Relaxed structures from a DFT study of one H2 molecule in amorphous TiSi2O6

They can include metastable forms, forms that only their symmetry keeps from distorting, and reference structures, such as a clean host or a free molecule. Many lattices were held, and may come from another functional. Learned potentials proposed many of the starting structures, and made any amorphous part.

A cell of the film with one added H2 (2 H, 72 O, 24 Si and 12 Ti atoms), relaxed in r2SCAN+rVV10:
110
Lattice="11.7657 0.1765 -0.2044 0.1759 11.9293 0.0032 -0.2019 0.0015 11.8138" pbc="T T T"
O 9.021 7.483 0.329
O 11.732 0.54 0.445
Si 7.569 8.294 0.419
O 7.064 2.138 0.51
O 10.19 10.534 0.552
O 3.534 2.397 0.745
O 9.754 2.58 0.888
Si 4.772 7.435 1.054
O 6.399 7.43 1.106
O 4.241 8.961 1.139
O 7.584 9.74 1.139
Ti 11.567 2.155 1.274
Ti 2.9 10.138 1.378
Si 8.36 2.084 1.487
Ti 8.945 10.689 1.809
O 8.393 0.464 1.895
O 2.641 4.568 2.031
Si 2.862 2.95 2.104
O 1.45 9.278 2.067
O 1.431 2.284 2.343
O 4.215 6.639 2.325
O 3.535 11.445 2.453
O 8.032 2.913 2.844
Si 2.941 5.856 2.941
O 11.071 8.273 2.927
O 1.652 6.832 3.042
O 10.933 1.599 3.056
O 3.992 2.651 3.235
Si 0.931 8.263 3.211
O 8.992 9.785 3.581
O 6.23 10.907 3.634
O 8.835 7.17 3.887
Si 9.883 8.394 4.015
Ti 4.438 11.231 3.98
Si 7.808 2.361 4.343
O 6.289 1.846 4.431
O 3.34 5.408 4.434
Si 10.501 1.16 4.52
Si 4.715 2.192 4.599
O 8.85 1.154 4.662
O 1.196 8.933 4.68
O 3.877 9.689 4.664
Ti 7.386 10.13 4.698
O 5.958 5.646 4.84
O 11.1 11.508 4.801
O 4.058 0.769 5.042
Ti 7.38 6.793 4.978
O 6.789 8.496 5.143
O 8.088 3.56 5.407
Si 4.559 5.034 5.423
O 10.457 8.754 5.497
O 4.623 3.428 5.638
O 11.059 2.03 5.789
Ti 0.114 9.97 5.827
Ti 2.953 9.332 6.21
O 7.414 11.031 6.239
O 8.276 6.251 6.418
O 1.677 10.595 6.475
O 2.471 7.672 6.794
Ti 8.54 4.501 6.858
O 4.196 5.681 6.854
O 10.32 4.255 7.24
O 1.557 5.256 7.378
O 4.186 9.79 7.427
Si 2.828 6.26 7.507
O 8.568 9.067 7.492
Ti 10.938 2.228 7.609
O 10.938 6.861 7.578
O 11.485 9.88 7.689
Si 7.76 10.454 7.727
Ti 10.228 8.457 7.896
O 11.42 0.542 8.083
O 7.294 4.381 8.145
Ti -0.036 5.11 8.23
O 9.266 2.105 8.348
O 8.668 11.538 8.486
O 6.461 10.186 8.593
O 0.338 3.017 8.936
Si 4.927 9.849 8.86
Si 0.288 10.893 8.915
O 3.147 6.455 9.08
O 1.884 10.878 9.089
Si 8.567 0.994 9.315
Si 7.085 5.184 9.536
O 5.742 6.06 9.512
O 4.705 8.47 9.645
O 9.932 8.253 9.684
O 7.125 1.562 9.754
O 8.402 6.124 9.758
O 4.375 11.037 9.802
Si 4.438 6.912 9.924
O 0.222 5.192 10.031
O 11.407 10.788 10.162
Si 2.887 11.492 10.201
O 2.666 1.163 10.282
Si 0.76 3.681 10.428
O 4.877 2.609 10.513
O 2.397 3.704 10.46
Si 8.729 7.537 10.478
O 7.326 8.43 10.589
O 9.41 0.65 10.654
O 7.031 4.088 10.705
H 1.379 7.691 10.73
Si 6.456 2.581 10.828
H 1.066 8.341 10.926
Si 3.332 2.479 10.958
Si 10.692 11.617 11.35
O 4.106 6.723 11.496
O 2.408 10.872 11.609
O 0.145 3.012 11.733

A cell of the film with one added H2 (2 H, 72 O, 24 Si and 12 Ti atoms), relaxed in r2SCAN+rVV10:
110
Lattice="11.7657 0.1765 -0.2044 0.1759 11.9293 0.0032 -0.2019 0.0015 11.8138" pbc="T T T"
O 9.018 7.449 0.295
H 5.69 11.484 0.303
O 11.739 0.536 0.436
Si 7.577 8.276 0.403
O 7.065 2.2 0.517
O 10.185 10.543 0.553
H 5.395 0.16 0.719
O 3.534 2.4 0.748
O 9.76 2.576 0.889
Si 4.766 7.432 1.053
O 6.393 7.408 1.06
O 4.255 8.964 1.166
O 7.599 9.703 1.159
Ti 11.571 2.149 1.273
Ti 2.902 10.136 1.367
Si 8.36 2.099 1.488
Ti 8.938 10.698 1.806
O 8.364 0.472 1.875
O 2.65 4.564 2.042
O 1.448 9.247 2.011
Si 2.864 2.946 2.111
O 1.43 2.284 2.346
O 4.227 6.633 2.332
O 3.479 11.436 2.482
O 8.048 2.921 2.852
Si 2.95 5.854 2.949
O 11.071 8.271 2.908
O 1.659 6.828 3.043
O 10.934 1.591 3.055
O 3.989 2.63 3.241
Si 0.932 8.261 3.182
O 9.003 9.8 3.583
O 6.224 10.913 3.615
O 8.833 7.183 3.876
Si 9.889 8.4 4.003
Ti 4.431 11.224 3.98
Si 7.812 2.362 4.346
O 6.294 1.844 4.424
O 3.348 5.406 4.442
Si 10.504 1.166 4.524
Si 4.72 2.182 4.605
O 1.202 8.958 4.637
O 8.853 1.153 4.663
O 3.904 9.67 4.661
Ti 7.384 10.14 4.682
O 11.109 11.518 4.814
O 5.962 5.65 4.858
Ti 7.383 6.801 4.974
O 4.074 0.756 5.058
O 6.793 8.505 5.133
O 8.088 3.558 5.412
Si 4.565 5.029 5.435
O 10.476 8.749 5.483
O 4.631 3.421 5.64
O 11.054 2.046 5.79
Ti 0.126 9.971 5.814
Ti 2.947 9.291 6.18
O 7.411 11.044 6.222
O 8.289 6.26 6.408
O 1.695 10.573 6.465
O 2.432 7.626 6.72
Ti 8.525 4.508 6.86
O 4.192 5.666 6.868
O 10.303 4.259 7.256
O 1.561 5.225 7.399
O 4.169 9.69 7.426
Si 2.815 6.254 7.495
O 8.58 9.083 7.465
Ti 10.922 2.234 7.612
O 10.956 6.863 7.556
O 11.488 9.882 7.678
Si 7.755 10.458 7.708
Ti 10.235 8.457 7.868
O 11.391 0.542 8.077
O 7.242 4.405 8.116
Ti -0.043 5.109 8.234
O 9.246 2.112 8.348
O 8.641 11.545 8.489
O 6.449 10.159 8.551
Si 4.918 9.836 8.846
O 0.327 3.01 8.945
Si 0.275 10.899 8.909
O 3.123 6.527 9.059
O 1.87 10.902 9.076
Si 8.555 1 9.318
Si 7.051 5.21 9.509
O 5.706 6.084 9.517
O 8.374 6.149 9.701
O 9.942 8.248 9.656
O 4.703 8.507 9.715
O 4.371 11.076 9.72
O 7.119 1.572 9.771
Si 4.406 6.942 9.935
O 0.204 5.19 10.035
O 11.401 10.783 10.158
Si 2.892 11.506 10.175
O 2.663 1.174 10.287
Si 0.751 3.682 10.431
Si 8.729 7.543 10.445
O 4.872 2.633 10.517
O 2.389 3.714 10.464
O 9.41 0.652 10.648
O 7.343 8.459 10.576
O 7.024 4.116 10.68
Si 6.452 2.61 10.828
Si 3.328 2.491 10.961
Si 10.691 11.618 11.344
O 4.056 6.731 11.502
O 2.451 10.85 11.58
O 0.145 3.013 11.74

A cell of the film with one added H2 (2 H, 72 O, 24 Si and 12 Ti atoms), relaxed in r2SCAN+rVV10:
110
Lattice="11.7657 0.1765 -0.2044 0.1759 11.9293 0.0032 -0.2019 0.0015 11.8138" pbc="T T T"
O 9.059 7.436 0.332
Si 7.605 8.243 0.429
O 7.096 2.1 0.522
O 10.224 10.487 0.564
O 0 0.315 0.653
O 3.564 2.349 0.759
O 9.786 2.529 0.897
Si 4.81 7.377 1.068
O 6.437 7.377 1.116
O 4.273 8.901 1.159
O 7.62 9.687 1.155
Ti 11.598 2.104 1.283
Ti 2.934 10.083 1.385
Si 8.391 2.037 1.498
Ti 8.978 10.641 1.821
O 8.42 0.415 1.901
O 2.672 4.516 2.049
Si 2.892 2.898 2.12
O 1.478 9.226 2.063
O 4.26 6.576 2.34
O 1.46 2.233 2.357
O 3.562 11.386 2.469
O 8.069 2.863 2.857
O 11.106 8.22 2.934
Si 2.979 5.804 2.956
O 1.694 6.786 3.049
O 10.963 1.544 3.065
Si 0.966 8.215 3.214
O 4.018 2.592 3.252
O 9.03 9.737 3.595
O 6.266 10.855 3.636
O 8.869 7.122 3.899
Si 9.92 8.344 4.024
Ti 4.474 11.177 3.992
O 6.321 1.794 4.438
Si 7.84 2.309 4.355
Si 10.533 1.111 4.531
O 3.372 5.358 4.451
Si 4.747 2.136 4.614
O 8.882 1.101 4.673
O 1.233 8.89 4.679
O 3.923 9.632 4.676
Ti 7.418 10.081 4.706
O 11.135 11.46 4.816
O 5.99 5.596 4.858
Ti 7.412 6.744 4.989
O 4.097 0.711 5.062
O 6.822 8.447 5.15
O 8.119 3.506 5.421
Si 4.592 4.98 5.44
O 10.5 8.701 5.505
O 4.657 3.373 5.651
O 11.088 1.985 5.798
Ti 0.154 9.92 5.834
Ti 2.989 9.274 6.216
O 7.427 10.99 6.243
O 8.309 6.202 6.429
O 1.718 10.54 6.484
O 2.5 7.613 6.787
Ti 8.57 4.451 6.87
O 4.228 5.623 6.872
O 10.351 4.208 7.251
O 1.59 5.203 7.4
O 4.219 9.718 7.44
Si 2.86 6.211 7.518
O 8.605 9.033 7.48
Ti 10.969 2.182 7.619
O 10.971 6.814 7.587
O 11.52 9.833 7.696
Si 7.787 10.412 7.728
Ti 10.26 8.413 7.893
O 11.449 0.495 8.091
O 7.323 4.334 8.156
Ti -0.006 5.064 8.244
O 9.299 2.061 8.361
O 8.689 11.5 8.489
O 6.494 10.127 8.597
Si 4.959 9.801 8.872
Si 0.32 10.847 8.923
O 0.368 2.969 8.951
O 3.179 6.426 9.089
O 1.915 10.835 9.098
Si 8.596 0.951 9.325
Si 7.112 5.145 9.543
O 5.774 6.028 9.512
O 9.956 8.215 9.68
O 4.731 8.438 9.684
O 7.158 1.526 9.767
O 8.432 6.081 9.762
O 4.41 11.009 9.792
Si 4.469 6.874 9.938
O 0.248 5.145 10.046
O 11.438 10.739 10.17
Si 2.923 11.45 10.206
O 2.693 1.12 10.296
Si 0.789 3.634 10.442
O 4.905 2.565 10.527
O 2.426 3.661 10.475
Si 8.76 7.493 10.481
O 7.356 8.383 10.6
O 9.439 0.598 10.661
O 7.051 4.054 10.717
Si 6.485 2.543 10.841
H 1.335 7.614 10.807
H 1.069 8.299 10.946
Si 3.361 2.435 10.973
Si 10.723 11.568 11.358
O 4.143 6.665 11.51
O 2.458 10.818 11.614
O 0.176 2.965 11.747

A cell of the film with one added H2 (2 H, 72 O, 24 Si and 12 Ti atoms), relaxed in r2SCAN+rVV10:
110
Lattice="11.7657 0.1765 -0.2044 0.1759 11.9293 0.0032 -0.2019 0.0015 11.8138" pbc="T T T"
O 8.915 7.533 0.31
O 11.703 0.526 0.44
Si 7.481 8.37 0.396
O 7.072 2.051 0.484
O 10.181 10.51 0.52
O 3.489 2.36 0.704
O 9.739 2.599 0.866
Si 4.676 7.623 1.021
H 5.476 4.607 1.103
O 6.299 7.549 1.109
O 7.536 9.828 1.09
Ti 11.544 2.157 1.242
O 4.195 9.153 1.225
Ti 2.772 10.238 1.417
Si 8.358 2.076 1.472
H 6.032 4.528 1.593
Ti 8.942 10.689 1.78
O 8.438 0.467 1.913
O 2.635 4.585 1.949
Si 2.836 2.963 2.054
O 1.373 9.281 2.079
O 4.061 6.754 2.212
O 1.392 2.331 2.314
O 3.371 11.575 2.474
O 7.989 2.929 2.803
Si 2.862 5.89 2.858
O 10.981 8.286 2.911
O 10.91 1.607 3.03
O 1.528 6.806 2.998
O 3.957 2.671 3.194
Si 0.843 8.251 3.204
O 8.906 9.782 3.548
O 6.122 10.965 3.604
O 8.748 7.173 3.862
Si 9.793 8.398 3.998
Ti 4.334 11.297 3.959
Si 7.765 2.41 4.316
O 3.295 5.464 4.349
O 6.245 1.907 4.424
Si 10.454 1.169 4.486
O 8.806 1.206 4.64
Si 4.666 2.239 4.575
O 3.756 9.742 4.607
Ti 7.298 10.164 4.633
O 1.107 8.897 4.686
O 5.898 5.681 4.787
O 11.007 11.5 4.753
O 4.011 0.823 5.043
Ti 7.305 6.831 4.969
O 6.704 8.538 5.105
O 8.052 3.621 5.364
Si 4.49 5.087 5.364
O 10.358 8.755 5.483
O 4.546 3.485 5.597
Ti 11.786 10.148 5.596
O 11.029 2.02 5.76
Ti 2.876 9.409 6.184
O 7.444 11.056 6.17
O 8.21 6.291 6.406
O 1.571 10.646 6.423
Ti 8.493 4.542 6.833
O 4.127 5.75 6.787
O 2.451 7.769 6.862
O 10.268 4.262 7.222
O 1.486 5.327 7.306
O 4.13 9.998 7.326
Si 2.772 6.306 7.488
O 8.471 9.047 7.481
Ti 10.898 2.224 7.575
O 10.854 6.863 7.6
O 11.418 9.879 7.66
Si 7.739 10.483 7.67
Ti 10.144 8.464 7.883
Ti 11.69 5.293 8
O 11.395 0.546 8.063
O 7.241 4.406 8.115
O 9.235 2.099 8.338
O 8.707 11.513 8.436
O 6.406 10.346 8.516
Si 4.914 9.82 8.726
O 0.319 3.017 8.87
Si 0.254 10.887 8.88
O 3.093 6.387 9.072
O 4.859 8.276 9.137
O 1.852 10.845 9.052
Si 8.559 0.96 9.286
Si 7.057 5.126 9.556
O 7.09 1.466 9.719
O 5.641 5.863 9.69
O 9.839 8.282 9.673
O 8.307 6.156 9.753
Si 4.418 6.899 9.832
O 4.296 10.726 9.91
O 0.24 5.169 9.997
O 11.388 10.78 10.133
O 2.801 1.059 10.225
Si 2.861 11.388 10.198
Si 0.758 3.645 10.371
O 2.394 3.612 10.384
O 4.902 2.629 10.518
Si 8.625 7.575 10.458
O 9.395 0.635 10.634
O 7.222 8.477 10.563
O 7.165 3.972 10.663
Si 6.482 2.513 10.804
Si 3.352 2.42 10.916
Si 10.679 11.601 11.327
O 4.021 7.084 11.387
O 2.271 10.877 11.607
O 0.134 2.972 11.67

A cell of the film (72 O, 24 Si and 12 Ti atoms), relaxed in r2SCAN+rVV10:
108
Lattice="11.7657 0.1765 -0.2044 0.1759 11.9293 0.0032 -0.2019 0.0015 11.8138" pbc="T T T"
O 9.008 7.481 0.313
O 11.733 0.539 0.445
Si 7.565 8.311 0.382
O 7.06 2.159 0.517
O 10.178 10.543 0.544
O 3.533 2.403 0.747
O 9.752 2.582 0.891
Si 4.757 7.43 1.044
O 6.383 7.437 1.032
O 7.571 9.745 1.127
O 4.22 8.952 1.16
Ti 11.566 2.156 1.275
Ti 2.889 10.142 1.373
Si 8.357 2.094 1.492
Ti 8.932 10.695 1.798
O 8.383 0.471 1.894
O 2.648 4.567 2.042
O 1.43 9.272 2.03
Si 2.863 2.949 2.11
O 1.429 2.286 2.344
O 4.248 6.621 2.329
O 3.516 11.438 2.466
O 8.035 2.922 2.85
Si 2.962 5.856 2.946
O 11.076 8.248 2.915
O 1.681 6.845 3.036
O 10.934 1.605 3.057
O 3.987 2.636 3.243
Si 0.933 8.264 3.19
O 8.998 9.778 3.561
O 6.233 10.907 3.631
O 8.836 7.165 3.886
Si 9.888 8.386 4.001
Ti 4.44 11.225 3.983
Si 7.808 2.366 4.348
O 6.292 1.845 4.43
O 3.353 5.409 4.441
Si 10.503 1.171 4.523
Si 4.717 2.184 4.605
O 1.194 8.956 4.649
O 8.853 1.162 4.665
O 3.897 9.68 4.671
Ti 7.397 10.124 4.685
O 11.101 11.52 4.806
O 5.966 5.643 4.859
Ti 7.389 6.79 4.987
O 4.07 0.757 5.056
O 6.801 8.496 5.146
O 8.082 3.561 5.416
Si 4.567 5.028 5.435
O 10.46 8.758 5.481
O 4.627 3.421 5.643
O 11.059 2.044 5.79
Ti 0.113 9.973 5.816
Ti 2.937 9.299 6.19
O 7.46 11.025 6.223
O 8.288 6.25 6.425
O 1.681 10.578 6.471
O 2.431 7.627 6.718
Ti 8.527 4.498 6.872
O 4.198 5.671 6.867
O 10.308 4.255 7.255
O 1.568 5.223 7.398
Si 2.818 6.256 7.492
O 10.963 6.86 7.55
O 8.581 9.059 7.51
O 4.145 9.695 7.451
Ti 10.926 2.231 7.61
O 11.487 9.88 7.685
Si 7.765 10.446 7.72
Ti 10.244 8.448 7.891
O 11.397 0.54 8.075
O 7.259 4.397 8.143
Ti -0.037 5.106 8.23
O 9.246 2.103 8.336
O 6.437 10.174 8.534
O 8.646 11.533 8.506
O 0.329 3.008 8.945
Si 4.916 9.836 8.86
Si 0.28 10.898 8.911
O 3.131 6.529 9.055
O 1.875 10.899 9.082
Si 8.557 0.999 9.317
Si 7.062 5.201 9.535
O 5.713 6.071 9.532
O 8.382 6.142 9.737
O 9.977 8.224 9.68
O 4.723 8.496 9.721
O 7.12 1.573 9.766
O 4.374 11.063 9.757
Si 4.412 6.933 9.936
O 0.207 5.191 10.032
O 11.404 10.789 10.159
Si 2.891 11.507 10.185
O 2.667 1.176 10.283
Si 0.751 3.683 10.431
O 4.874 2.63 10.517
O 2.389 3.715 10.464
Si 8.744 7.544 10.461
O 9.416 0.664 10.648
O 7.366 8.477 10.554
O 7.029 4.105 10.706
Si 6.453 2.599 10.834
Si 3.329 2.493 10.961
Si 10.691 11.623 11.345
O 4.045 6.719 11.499
O 2.435 10.867 11.592
O 0.142 3.015 11.739
